Relaxed surfaces of PrNi2GeP (P4/nmm)

Miller indices refer to the conventional cell with roughly a = 4.1 Å, c = 9.5 Å. A slab's termination, or an adsorbate's site, needn't be the most stable one. Unless it was free, the lattice is the bulk crystal's, which may come from another functional.

A (100) slab (6 Ge, 12 Ni, 6 P and 6 Pr atoms), relaxed in RPBE:
30
Lattice="4.192 0 0 0 9.5329 0 0 0 26.0399" pbc="T T F"
P 1.048 4.658 7.568
Ge 3.144 8.329 7.78
Pr 3.144 2.471 7.861
Ni 3.144 5.599 7.857
Ni 1.048 9.396 8.134
Ni 1.048 3.816 9.797
Pr 1.048 6.987 9.808
Ni 3.144 0.027 9.909
P 3.144 4.73 9.897
Ge 1.048 1.317 9.978
P 1.048 4.761 11.929
Pr 3.144 2.507 12.021
Ni 3.144 5.711 11.976
Ge 3.144 8.256 11.951
Ni 1.048 9.531 12.001
Ni 3.144 0.002 14.039
Pr 1.048 7.026 14.019
Ge 1.048 1.277 14.089
Ni 1.048 3.822 14.064
P 3.144 4.772 14.111
P 1.048 4.803 16.143
Ge 3.144 8.216 16.062
Ni 1.048 9.506 16.131
Pr 3.144 2.546 16.232
Ni 3.144 5.717 16.243
Ni 3.144 0.137 17.906
Ni 1.048 3.933 18.183
Pr 1.048 7.062 18.179
Ge 1.048 1.204 18.26
P 3.144 4.875 18.472

A (100) slab with H added as an adsorbate (12 Ge, 1 H, 24 Ni, 12 P and 12 Pr atoms), relaxed in RPBE with the first 30 atoms held:
61
Lattice="8.384 0 0 0 9.5329 0 0 0 26.0399" pbc="T T F"
P 1.048 4.658 6.318
P 5.24 4.658 6.318
Ge 3.144 8.329 6.53
Ge 7.336 8.329 6.53
Pr 3.144 2.471 6.611
Pr 7.336 2.471 6.611
Ni 3.144 5.599 6.607
Ni 7.336 5.599 6.607
Ni 1.048 9.396 6.884
Ni 5.24 9.396 6.884
Ni 1.048 3.816 8.547
Ni 5.24 3.816 8.547
P 3.144 4.73 8.647
P 7.336 4.73 8.647
Pr 1.048 6.987 8.558
Pr 5.24 6.987 8.558
Ni 3.144 0.027 8.659
Ni 7.336 0.027 8.659
Ge 1.048 1.317 8.728
Ge 5.24 1.317 8.728
P 1.048 4.761 10.679
P 5.24 4.761 10.679
Ni 3.144 5.711 10.726
Ni 7.336 5.711 10.726
Ge 3.144 8.256 10.701
Ge 7.336 8.256 10.701
Pr 3.144 2.507 10.771
Pr 7.336 2.507 10.771
Ni 1.048 9.531 10.751
Ni 5.24 9.531 10.751
Ni 3.144 0.002 12.774
Ge 1.046 1.272 12.845
Ge 5.242 1.272 12.845
Ni 1.05 3.822 12.817
Ni 5.238 3.822 12.817
Pr 1.047 7.025 12.776
Pr 5.241 7.025 12.776
Ni 7.336 9.523 12.808
P 3.144 4.771 12.857
P 7.336 4.775 12.862
Ge 3.144 8.235 14.804
Ge 7.336 8.197 14.844
P 1.048 4.796 14.9
P 5.24 4.796 14.9
Ni 1.049 9.495 14.879
Ni 5.239 9.495 14.879
Pr 3.144 2.504 14.982
Pr 7.336 2.545 14.963
Ni 3.144 5.701 14.991
Ni 7.336 5.706 15.004
Ni 7.336 0.174 16.635
Ni 3.144 9.516 16.809
Ni 1.039 3.899 16.931
Ni 5.249 3.899 16.931
Ge 1.082 1.222 16.967
Ge 5.206 1.222 16.967
Pr 1.126 7.061 16.963
Pr 5.162 7.061 16.963
P 3.144 4.802 17.192
P 7.336 4.851 17.213
H 3.144 8.236 17.819

A (100) slab with H added as an adsorbate (12 Ge, 1 H, 24 Ni, 12 P and 12 Pr atoms), relaxed in RPBE with the first 30 atoms held:
61
Lattice="8.384 0 0 0 9.5329 0 0 0 26.0399" pbc="T T F"
P 1.048 4.658 6.318
P 5.24 4.658 6.318
Ge 3.144 8.329 6.53
Ge 7.336 8.329 6.53
Pr 3.144 2.471 6.611
Pr 7.336 2.471 6.611
Ni 3.144 5.599 6.607
Ni 7.336 5.599 6.607
Ni 1.048 9.396 6.884
Ni 5.24 9.396 6.884
Ni 1.048 3.816 8.547
Ni 5.24 3.816 8.547
P 3.144 4.73 8.647
P 7.336 4.73 8.647
Pr 1.048 6.987 8.558
Pr 5.24 6.987 8.558
Ni 3.144 0.027 8.659
Ni 7.336 0.027 8.659
Ge 1.048 1.317 8.728
Ge 5.24 1.317 8.728
P 1.048 4.761 10.679
P 5.24 4.761 10.679
Ni 3.144 5.711 10.726
Ni 7.336 5.711 10.726
Ge 3.144 8.256 10.701
Ge 7.336 8.256 10.701
Pr 3.144 2.507 10.771
Pr 7.336 2.507 10.771
Ni 1.048 9.531 10.751
Ni 5.24 9.531 10.751
Ni 3.146 0.009 12.788
Ni 7.334 0.009 12.788
Ge 1.048 1.282 12.834
Ni 1.048 3.817 12.815
Ni 5.24 3.803 12.828
Pr 1.048 7.025 12.754
Pr 5.24 7.023 12.764
Ge 5.24 1.276 12.862
P 3.154 4.759 12.869
P 7.326 4.759 12.869
P 1.048 4.873 14.836
Ge 3.159 8.208 14.789
Ge 7.321 8.208 14.789
Ni 1.048 9.467 14.831
P 5.24 4.779 14.907
Ni 5.24 9.523 14.921
Pr 3.089 2.552 15.034
Pr 7.391 2.552 15.034
Ni 3.16 5.726 14.991
Ni 7.32 5.726 14.991
Ni 3.225 0.094 16.645
Ni 7.255 0.094 16.645
H 1.048 2.51 16.708
Ni 1.048 4.14 16.922
Pr 1.048 7.089 16.929
Pr 5.24 7.056 16.937
Ge 5.24 1.292 17.011
Ni 5.24 3.899 16.959
Ge 1.048 0.738 17.178
P 3.176 4.911 17.236
P 7.304 4.911 17.236

A (100) slab with CH3 added as an adsorbate (1 C, 12 Ge, 3 H, 24 Ni, 12 P and 12 Pr atoms), relaxed in RPBE with the first 30 atoms held:
64
Lattice="8.384 0 0 0 9.5329 0 0 0 26.0399" pbc="T T F"
P 1.048 4.658 6.318
P 5.24 4.658 6.318
Ge 3.144 8.329 6.53
Ge 7.336 8.329 6.53
Pr 3.144 2.471 6.611
Pr 7.336 2.471 6.611
Ni 3.144 5.599 6.607
Ni 7.336 5.599 6.607
Ni 1.048 9.396 6.884
Ni 5.24 9.396 6.884
Ni 1.048 3.816 8.547
Ni 5.24 3.816 8.547
P 3.144 4.73 8.647
P 7.336 4.73 8.647
Pr 1.048 6.987 8.558
Pr 5.24 6.987 8.558
Ni 3.144 0.027 8.659
Ni 7.336 0.027 8.659
Ge 1.048 1.317 8.728
Ge 5.24 1.317 8.728
P 1.048 4.761 10.679
P 5.24 4.761 10.679
Ni 3.144 5.711 10.726
Ni 7.336 5.711 10.726
Ge 3.144 8.256 10.701
Ge 7.336 8.256 10.701
Pr 3.144 2.507 10.771
Pr 7.336 2.507 10.771
Ni 1.048 9.531 10.751
Ni 5.24 9.531 10.751
Ge 1.046 1.267 12.847
Ge 5.242 1.267 12.847
Ni 1.051 3.824 12.817
Ni 5.237 3.824 12.816
Pr 1.053 7.03 12.779
Pr 5.235 7.03 12.779
Ni 3.144 9.53 12.786
Ni 7.337 9.524 12.798
P 3.144 4.772 12.861
P 7.336 4.781 12.856
Ge 3.145 8.248 14.839
Ge 7.337 8.2 14.834
Pr 7.336 2.548 14.941
P 1.051 4.799 14.9
P 5.238 4.799 14.899
Ni 1.056 9.496 14.89
Ni 5.234 9.496 14.889
Pr 3.144 2.497 14.968
Ni 3.144 5.704 14.995
Ni 7.336 5.706 14.998
Ni 7.335 0.171 16.626
Ge 5.222 1.234 16.95
Ni 1.042 3.887 16.925
Ni 5.246 3.888 16.924
Ni 3.141 9.461 16.918
Ge 1.065 1.234 16.951
Pr 1.121 7.062 16.965
Pr 5.167 7.061 16.965
P 3.144 4.785 17.184
P 7.336 4.846 17.202
C 3.149 8.439 18.72
H 2.296 7.849 19.132
H 4.026 7.887 19.136
H 3.13 9.36 19.325

A (100) slab with CH3 added as an adsorbate (1 C, 12 Ge, 3 H, 24 Ni, 12 P and 12 Pr atoms), relaxed in RPBE with the first 30 atoms held:
64
Lattice="8.384 0 0 0 9.5329 0 0 0 26.0399" pbc="T T F"
P 1.048 4.658 6.318
P 5.24 4.658 6.318
Ge 3.144 8.329 6.53
Ge 7.336 8.329 6.53
Pr 3.144 2.471 6.611
Pr 7.336 2.471 6.611
Ni 3.144 5.599 6.607
Ni 7.336 5.599 6.607
Ni 1.048 9.396 6.884
Ni 5.24 9.396 6.884
Ni 1.048 3.816 8.547
Ni 5.24 3.816 8.547
P 3.144 4.73 8.647
P 7.336 4.73 8.647
Pr 1.048 6.987 8.558
Pr 5.24 6.987 8.558
Ni 3.144 0.027 8.659
Ni 7.336 0.027 8.659
Ge 1.048 1.317 8.728
Ge 5.24 1.317 8.728
P 1.048 4.761 10.679
P 5.24 4.761 10.679
Ni 3.144 5.711 10.726
Ni 7.336 5.711 10.726
Ge 3.144 8.256 10.701
Ge 7.336 8.256 10.701
Pr 3.144 2.507 10.771
Pr 7.336 2.507 10.771
Ni 1.048 9.531 10.751
Ni 5.24 9.531 10.751
Ge 1.048 1.266 12.846
Ge 5.234 1.266 12.846
Ni 1.04 3.825 12.817
Ni 5.242 3.826 12.817
Pr 1.04 7.03 12.781
Pr 5.241 7.03 12.781
Ni 3.142 9.522 12.802
Ni 7.333 9.53 12.784
P 3.141 4.78 12.857
P 7.333 4.776 12.863
Ge 3.137 8.198 14.839
Ge 7.329 8.247 14.836
Pr 3.137 2.544 14.943
P 1.041 4.799 14.9
P 5.234 4.799 14.9
Ni 1.035 9.494 14.89
Ni 5.235 9.495 14.89
Pr 7.331 2.495 14.959
Ni 3.137 5.707 15.002
Ni 7.33 5.705 15.002
Ni 3.136 0.168 16.634
Ni 1.049 3.882 16.924
Ni 5.218 3.881 16.924
Ni 7.328 9.469 16.906
Ge 1.017 1.234 16.954
Ge 5.256 1.238 16.951
Pr 0.976 7.055 16.963
Pr 5.297 7.056 16.964
P 3.134 4.847 17.211
P 7.326 4.757 17.17
C 7.313 8.365 18.664
H 7.314 7.248 18.767
H 6.44 8.703 19.249
H 8.175 8.699 19.269

A (100) slab with CH3 added as an adsorbate (1 C, 12 Ge, 3 H, 24 Ni, 12 P and 12 Pr atoms), relaxed in RPBE with the first 30 atoms held:
64
Lattice="8.384 0 0 0 9.5329 0 0 0 26.0399" pbc="T T F"
P 1.048 4.658 6.318
P 5.24 4.658 6.318
Ge 3.144 8.329 6.53
Ge 7.336 8.329 6.53
Pr 3.144 2.471 6.611
Pr 7.336 2.471 6.611
Ni 3.144 5.599 6.607
Ni 7.336 5.599 6.607
Ni 1.048 9.396 6.884
Ni 5.24 9.396 6.884
Ni 1.048 3.816 8.547
Ni 5.24 3.816 8.547
P 3.144 4.73 8.647
P 7.336 4.73 8.647
Pr 1.048 6.987 8.558
Pr 5.24 6.987 8.558
Ni 3.144 0.027 8.659
Ni 7.336 0.027 8.659
Ge 1.048 1.317 8.728
Ge 5.24 1.317 8.728
P 1.048 4.761 10.679
P 5.24 4.761 10.679
Ni 3.144 5.711 10.726
Ni 7.336 5.711 10.726
Ge 3.144 8.256 10.701
Ge 7.336 8.256 10.701
Pr 3.144 2.507 10.771
Pr 7.336 2.507 10.771
Ni 1.048 9.531 10.751
Ni 5.24 9.531 10.751
Ni 3.142 0.003 12.784
Ni 7.337 0.003 12.784
Ge 1.048 1.276 12.846
Ge 5.24 1.276 12.843
Ni 1.048 3.822 12.847
Ni 5.24 3.825 12.826
P 3.14 4.769 12.848
P 7.34 4.769 12.848
Pr 1.048 7.004 12.791
Pr 5.24 7.021 12.764
Ge 3.145 8.208 14.802
Ge 7.335 8.208 14.802
P 5.24 4.802 14.911
Ni 1.048 9.493 14.879
Ni 5.24 9.504 14.884
Pr 3.139 2.536 14.971
Pr 7.341 2.536 14.971
P 1.048 4.755 15.008
Ni 3.153 5.709 14.973
Ni 7.326 5.709 14.973
Ni 3.148 0.127 16.651
Ni 7.332 0.127 16.651
Ni 5.24 3.879 16.94
Pr 1.048 7.053 16.913
Pr 5.24 7.067 16.917
Ge 1.048 1.195 17.01
Ge 5.24 1.216 17.013
Ni 1.048 3.859 17.157
P 3.184 4.855 17.161
P 7.295 4.855 17.161
C 1.048 3.659 19.167
H 0.145 3.118 19.479
H 1.95 3.119 19.479
H 1.047 4.657 19.628

A (112) slab (8 Ge, 16 Ni, 8 P and 8 Pr atoms), relaxed in RPBE:
40
Lattice="5.9284 0 0 0 11.226 0 0 0 24.6226" pbc="T T F"
Ge 0 9.929 8.105
P 1.755 2.505 8.234
P 4.174 2.505 8.234
Ni 0 3.817 8.226
Pr 2.964 5.283 8.558
Pr 2.964 10.948 8.658
Ni 1.286 8.085 8.836
Ni 4.643 8.085 8.836
Ni 0 1.019 9.086
Ge 0 6.096 9.102
Ni 2.964 2.507 10.208
Ge 2.964 8.355 10.486
P 1.447 0.932 10.947
P 4.481 0.932 10.947
Pr 0 3.593 11.033
Ni 1.446 6.492 11.092
Ni 4.482 6.492 11.092
Pr 0 9.464 11.226
Ge 2.964 4.649 11.605
Ni 2.964 10.58 11.838
Ni 0 0.914 12.785
Ge 0 6.846 13.017
Pr 2.964 2.031 13.396
Ni 1.518 5.002 13.531
Ni 4.411 5.002 13.531
Pr 2.964 7.901 13.59
P 1.517 10.563 13.675
P 4.411 10.563 13.675
Ge 0 3.14 14.136
Ni 0 8.988 14.415
Ge 2.964 5.398 15.52
Ni 2.964 10.476 15.536
Ni 1.679 3.41 15.787
Ni 4.25 3.41 15.787
Pr 0 0.546 15.964
Pr 0 6.211 16.064
Ni 2.964 7.677 16.397
P 1.209 8.989 16.389
P 4.719 8.989 16.389
Ge 2.964 1.565 16.517

A (112) slab with H added as an adsorbate (16 Ge, 1 H, 32 Ni, 16 P and 16 Pr atoms), relaxed in RPBE with the first 40 atoms held:
81
Lattice="-11.8567 0 0 -5.9284 -11.226 0 0 0 24.6226" pbc="T T F"
Ge -11.857 -1.297 6.855
Ge -5.928 -1.297 6.855
P -16.03 -8.721 6.984
P -13.611 -8.721 6.984
P -10.102 -8.721 6.984
P -7.683 -8.721 6.984
Ni -11.857 -7.409 6.976
Ni -5.928 -7.409 6.976
Pr -14.821 -5.943 7.308
Pr -8.893 -5.943 7.308
Pr -8.893 -0.278 7.408
Pr -2.964 -0.278 7.408
Ni -13.142 -3.141 7.586
Ni -10.571 -3.141 7.586
Ni -7.214 -3.141 7.586
Ni -4.643 -3.141 7.586
Ni -11.857 -10.207 7.836
Ni -5.928 -10.207 7.836
Ge -11.857 -5.129 7.852
Ge -5.928 -5.129 7.852
Ni -14.821 -8.719 8.958
Ni -8.893 -8.719 8.958
Ge -8.893 -2.871 9.236
Ge -2.964 -2.871 9.236
P -16.338 -10.294 9.697
P -13.304 -10.294 9.697
P -10.409 -10.294 9.697
P -7.376 -10.294 9.697
Pr -11.857 -7.633 9.783
Pr -5.928 -7.633 9.783
Ni -13.303 -4.734 9.842
Ni -10.41 -4.734 9.842
Ni -7.375 -4.734 9.842
Ni -4.482 -4.734 9.842
Pr -11.857 -1.762 9.976
Pr -5.928 -1.762 9.976
Ge -14.821 -6.577 10.355
Ge -8.893 -6.577 10.355
Ni -8.893 -0.646 10.588
Ni -2.964 -0.646 10.588
Ni -11.857 -10.3 11.536
Ni -5.928 -10.323 11.528
Ge -11.857 -4.395 11.767
Ge -5.928 -4.366 11.773
Pr -14.824 -9.189 12.148
Pr -8.89 -9.189 12.148
Ni -13.409 -6.216 12.293
Ni -10.304 -6.216 12.293
Ni -7.411 -6.234 12.265
Ni -4.445 -6.234 12.265
Pr -8.89 -3.325 12.343
Pr -2.967 -3.325 12.343
P -10.348 -0.672 12.423
P -7.45 -0.653 12.425
P -4.406 -0.653 12.425
P -1.508 -0.672 12.423
Ge -5.928 -8.124 12.812
Ge -11.857 -8.049 12.957
Ni -11.857 -2.258 13.161
Ni -5.928 -2.217 13.166
Ge -14.904 -5.84 14.271
Ge -8.809 -5.84 14.271
Ni -8.904 -0.741 14.28
Ni -2.953 -0.741 14.28
Ni -13.684 -7.813 14.474
Ni -10.029 -7.813 14.474
Pr -11.857 -10.658 14.708
Pr -5.928 -10.711 14.733
Ni -7.381 -7.799 14.692
Ni -4.475 -7.799 14.692
Pr -11.857 -5.079 14.786
Pr -5.928 -4.954 14.867
P -13.048 -2.273 15.143
P -10.665 -2.273 15.143
P -7.172 -2.198 15.114
P -4.684 -2.198 15.114
Ge -14.887 -9.648 15.241
Ge -8.826 -9.648 15.241
Ni -8.896 -3.558 15.152
Ni -2.961 -3.558 15.152
H -5.928 -7.422 15.511

A (112) slab with H added as an adsorbate (16 Ge, 1 H, 32 Ni, 16 P and 16 Pr atoms), relaxed in RPBE with the first 40 atoms held:
81
Lattice="-11.8567 0 0 -5.9284 -11.226 0 0 0 24.6226" pbc="T T F"
Ge -11.857 -1.297 6.855
Ge -5.928 -1.297 6.855
P -16.03 -8.721 6.984
P -13.611 -8.721 6.984
P -10.102 -8.721 6.984
P -7.683 -8.721 6.984
Ni -11.857 -7.409 6.976
Ni -5.928 -7.409 6.976
Pr -14.821 -5.943 7.308
Pr -8.893 -5.943 7.308
Pr -8.893 -0.278 7.408
Pr -2.964 -0.278 7.408
Ni -13.142 -3.141 7.586
Ni -10.571 -3.141 7.586
Ni -7.214 -3.141 7.586
Ni -4.643 -3.141 7.586
Ni -11.857 -10.207 7.836
Ni -5.928 -10.207 7.836
Ge -11.857 -5.129 7.852
Ge -5.928 -5.129 7.852
Ni -14.821 -8.719 8.958
Ni -8.893 -8.719 8.958
Ge -8.893 -2.871 9.236
Ge -2.964 -2.871 9.236
P -16.338 -10.294 9.697
P -13.304 -10.294 9.697
P -10.409 -10.294 9.697
P -7.376 -10.294 9.697
Pr -11.857 -7.633 9.783
Pr -5.928 -7.633 9.783
Ni -13.303 -4.734 9.842
Ni -10.41 -4.734 9.842
Ni -7.375 -4.734 9.842
Ni -4.482 -4.734 9.842
Pr -11.857 -1.762 9.976
Pr -5.928 -1.762 9.976
Ge -14.821 -6.577 10.355
Ge -8.893 -6.577 10.355
Ni -8.893 -0.646 10.588
Ni -2.964 -0.646 10.588
Ni -11.856 -10.31 11.535
Ni -5.928 -10.308 11.534
Ge -11.858 -4.38 11.767
Ge -5.935 -4.388 11.772
Pr -14.822 -9.194 12.141
Pr -8.901 -9.2 12.134
Ni -7.448 -6.252 12.307
Ni -13.379 -6.219 12.277
Ni -10.338 -6.219 12.278
Ni -4.411 -6.225 12.28
Pr -8.889 -3.327 12.34
Pr -2.965 -3.32 12.341
P -10.343 -0.664 12.425
P -7.446 -0.662 12.422
P -4.403 -0.662 12.442
P -1.506 -0.659 12.418
Ge -11.871 -8.084 12.875
Ge -5.923 -8.09 12.867
Ni -11.856 -2.242 13.164
Ni -5.932 -2.235 13.16
Ge -14.822 -5.818 14.262
Ge -8.881 -5.832 14.264
Ni -8.894 -0.738 14.281
Ni -2.92 -0.733 14.291
Ni -13.544 -7.812 14.532
Ni -10.185 -7.8 14.5
Ni -4.258 -7.806 14.532
Ni -7.55 -7.829 14.605
Pr -11.879 -10.683 14.719
Pr -5.926 -10.669 14.715
Pr -11.855 -5.022 14.812
Pr -5.923 -4.998 14.823
P -10.659 -2.226 15.147
P -7.159 -2.243 15.119
P -4.72 -2.22 15.125
P -1.2 -2.249 15.138
Ni -8.918 -3.555 15.152
Ni -2.969 -3.539 15.158
Ge -14.828 -9.653 15.268
Ge -8.966 -9.658 15.303
H -7.314 -8.83 15.827

A (112) slab with CH3 added as an adsorbate (1 C, 16 Ge, 3 H, 32 Ni, 16 P and 16 Pr atoms), relaxed in RPBE with the first 40 atoms held:
84
Lattice="-11.8567 0 0 -5.9284 -11.226 0 0 0 24.6226" pbc="T T F"
Ge -11.857 -1.297 6.855
Ge -5.928 -1.297 6.855
P -16.03 -8.721 6.984
P -13.611 -8.721 6.984
P -10.102 -8.721 6.984
P -7.683 -8.721 6.984
Ni -11.857 -7.409 6.976
Ni -5.928 -7.409 6.976
Pr -14.821 -5.943 7.308
Pr -8.893 -5.943 7.308
Pr -8.893 -0.278 7.408
Pr -2.964 -0.278 7.408
Ni -13.142 -3.141 7.586
Ni -10.571 -3.141 7.586
Ni -7.214 -3.141 7.586
Ni -4.643 -3.141 7.586
Ni -11.857 -10.207 7.836
Ni -5.928 -10.207 7.836
Ge -11.857 -5.129 7.852
Ge -5.928 -5.129 7.852
Ni -14.821 -8.719 8.958
Ni -8.893 -8.719 8.958
Ge -8.893 -2.871 9.236
Ge -2.964 -2.871 9.236
P -16.338 -10.294 9.697
P -13.304 -10.294 9.697
P -10.409 -10.294 9.697
P -7.376 -10.294 9.697
Pr -11.857 -7.633 9.783
Pr -5.928 -7.633 9.783
Ni -13.303 -4.734 9.842
Ni -10.41 -4.734 9.842
Ni -7.375 -4.734 9.842
Ni -4.482 -4.734 9.842
Pr -11.857 -1.762 9.976
Pr -5.928 -1.762 9.976
Ge -14.821 -6.577 10.355
Ge -8.893 -6.577 10.355
Ni -8.893 -0.646 10.588
Ni -2.964 -0.646 10.588
Ni -11.861 -10.305 11.534
Ni -5.924 -10.305 11.534
Ge -11.855 -4.374 11.766
Ge -5.93 -4.374 11.766
Pr -8.892 -9.189 12.14
Pr -14.821 -9.207 12.232
Ni -13.368 -6.212 12.271
Ni -10.337 -6.219 12.274
Ni -7.448 -6.218 12.274
Ni -4.417 -6.212 12.271
Pr -8.893 -3.327 12.339
Pr -2.964 -3.32 12.339
P -10.345 -0.674 12.412
P -7.44 -0.675 12.412
P -4.411 -0.663 12.423
P -1.518 -0.664 12.423
Ge -11.847 -8.072 12.88
Ge -5.938 -8.072 12.88
Ni -11.861 -2.245 13.165
Ni -5.924 -2.245 13.165
Ni -8.894 -0.76 14.248
Ge -14.821 -5.819 14.254
Ge -8.892 -5.83 14.266
Ni -2.964 -0.753 14.285
Ni -13.535 -7.798 14.515
Ni -10.176 -7.818 14.539
Ni -7.608 -7.818 14.539
Ni -4.25 -7.798 14.515
Pr -11.839 -10.683 14.687
Pr -5.945 -10.683 14.687
Pr -11.861 -5.016 14.811
Pr -5.923 -5.016 14.812
P -10.626 -2.22 15.117
P -7.159 -2.219 15.117
P -4.71 -2.233 15.132
P -1.216 -2.233 15.133
Ni -8.892 -3.559 15.154
Ni -2.963 -3.558 15.16
Ge -8.892 -9.663 15.264
Ge -14.821 -9.627 15.403
C -14.823 -9.914 17.426
H -13.974 -10.545 17.727
H -15.744 -10.424 17.745
H -14.755 -8.941 17.928

A (112) slab with CH3 added as an adsorbate (1 C, 16 Ge, 3 H, 32 Ni, 16 P and 16 Pr atoms), relaxed in RPBE with the first 40 atoms held:
84
Lattice="-11.8567 0 0 -5.9284 -11.226 0 0 0 24.6226" pbc="T T F"
Ge -11.857 -1.297 6.855
Ge -5.928 -1.297 6.855
P -16.03 -8.721 6.984
P -13.611 -8.721 6.984
P -10.102 -8.721 6.984
P -7.683 -8.721 6.984
Ni -11.857 -7.409 6.976
Ni -5.928 -7.409 6.976
Pr -14.821 -5.943 7.308
Pr -8.893 -5.943 7.308
Pr -8.893 -0.278 7.408
Pr -2.964 -0.278 7.408
Ni -13.142 -3.141 7.586
Ni -10.571 -3.141 7.586
Ni -7.214 -3.141 7.586
Ni -4.643 -3.141 7.586
Ni -11.857 -10.207 7.836
Ni -5.928 -10.207 7.836
Ge -11.857 -5.129 7.852
Ge -5.928 -5.129 7.852
Ni -14.821 -8.719 8.958
Ni -8.893 -8.719 8.958
Ge -8.893 -2.871 9.236
Ge -2.964 -2.871 9.236
P -16.338 -10.294 9.697
P -13.304 -10.294 9.697
P -10.409 -10.294 9.697
P -7.376 -10.294 9.697
Pr -11.857 -7.633 9.783
Pr -5.928 -7.633 9.783
Ni -13.303 -4.734 9.842
Ni -10.41 -4.734 9.842
Ni -7.375 -4.734 9.842
Ni -4.482 -4.734 9.842
Pr -11.857 -1.762 9.976
Pr -5.928 -1.762 9.976
Ge -14.821 -6.577 10.355
Ge -8.893 -6.577 10.355
Ni -8.893 -0.646 10.588
Ni -2.964 -0.646 10.588
Ni -11.863 -10.309 11.535
Ni -5.926 -10.311 11.536
Ge -11.856 -4.376 11.766
Ge -5.93 -4.373 11.77
Pr -8.88 -9.188 12.147
Pr -14.833 -9.178 12.155
Ni -13.364 -6.226 12.262
Ni -10.342 -6.228 12.272
Ni -7.417 -6.236 12.278
Ni -4.428 -6.221 12.266
Pr -8.898 -3.326 12.341
Pr -2.972 -3.328 12.335
P -10.356 -0.663 12.414
P -7.455 -0.66 12.422
P -4.416 -0.656 12.413
P -1.517 -0.674 12.428
Ge -11.848 -8.093 12.888
Ge -5.878 -8.094 12.898
Ni -11.856 -2.25 13.167
Ni -5.935 -2.227 13.165
Ge -14.843 -5.874 14.223
Ge -8.875 -5.85 14.242
Ni -2.991 -0.762 14.279
Ni -8.929 -0.729 14.264
Ni -7.575 -7.857 14.533
Ni -13.577 -7.831 14.486
Ni -10.148 -7.826 14.518
Pr -11.876 -10.682 14.714
Pr -5.956 -10.715 14.723
Pr -11.853 -5.043 14.803
Ni -4.45 -7.733 14.865
Pr -5.919 -5.011 14.883
Ni -8.886 -3.58 15.147
Ni -2.933 -3.587 15.13
P -10.639 -2.265 15.134
P -1.2 -2.252 15.148
P -7.188 -2.198 15.109
P -4.674 -2.249 15.09
Ge -14.889 -9.637 15.229
Ge -8.91 -9.682 15.26
C -5.183 -6.951 16.641
H -6.275 -6.889 16.828
H -4.707 -6.01 16.995
H -4.824 -7.717 17.341
